Relaxed surfaces of In2SiTe (I-42d)

Miller indices refer to the conventional cell with roughly a = 6.3 Å, c = 12.7 Å. A slab's termination, or an adsorbate's site, needn't be the most stable one. Unless it was free, the lattice is the bulk crystal's, which may come from another functional.

A (110) slab (8 In, 4 Si and 4 Te atoms), relaxed in r2SCAN:
16
Lattice="7.7758 0 0 -2.6008 7.328 0 0 0 21.5107" pbc="T T F"
Si 2.764 3.693 6.925
Te 7.641 0.014 7.288
In 0.534 2.738 7.829
In 2.503 6.025 8.016
In 3.722 2.638 9.141
Si 3.718 0.092 9.658
Te 6.388 3.75 9.725
In -1.378 6.714 9.766
In 2.51 6.714 11.745
Te 2.5 3.75 11.785
Si 7.606 0.092 11.853
In -0.166 2.638 12.37
In -1.385 6.025 13.494
In 4.422 2.738 13.682
Te 3.753 0.014 14.223
Si -1.124 3.693 14.586

A (110) slab with CO added as an adsorbate (1 C, 8 In, 1 O, 4 Si and 4 Te atoms), relaxed in r2SCAN with the first 8 atoms held:
18
Lattice="7.7758 0 0 -2.6008 7.328 0 0 0 21.5107" pbc="T T F"
Si 2.764 3.693 5.675
Te 7.641 0.014 6.038
In 0.534 2.738 6.579
In 2.503 6.025 6.766
In 3.722 2.638 7.891
Si 3.718 0.092 8.408
Te 6.388 3.75 8.475
In -1.378 6.714 8.516
Te 2.644 3.726 10.547
In 2.455 6.687 10.532
Si 7.576 0.07 10.597
In 0.023 2.636 10.855
In -1.193 6.244 12.222
Si 6.09 3.692 12.595
Te 1.265 7.194 13.076
In 3.413 2.976 13.553
C -0.546 3.672 13.986
O 0.087 3.639 14.949

A (110) slab with CO added as an adsorbate (1 C, 8 In, 1 O, 4 Si and 4 Te atoms), relaxed in r2SCAN with the first 8 atoms held:
18
Lattice="7.7758 0 0 -2.6008 7.328 0 0 0 21.5107" pbc="T T F"
Si 2.764 3.693 5.675
Te 7.641 0.014 6.038
In 0.534 2.738 6.579
In 2.503 6.025 6.766
In 3.722 2.638 7.891
Si 3.718 0.092 8.408
Te 6.388 3.75 8.475
In -1.378 6.714 8.516
Te 2.494 3.747 10.513
In 2.516 6.716 10.491
Si 7.611 0.098 10.608
In -0.179 2.65 11.115
In -1.399 6.012 12.251
In 4.329 2.747 12.486
Te 1.156 7.302 12.978
Si -1.161 3.675 13.327
C 2.783 3.399 14.536
O 2.48 3.602 15.6
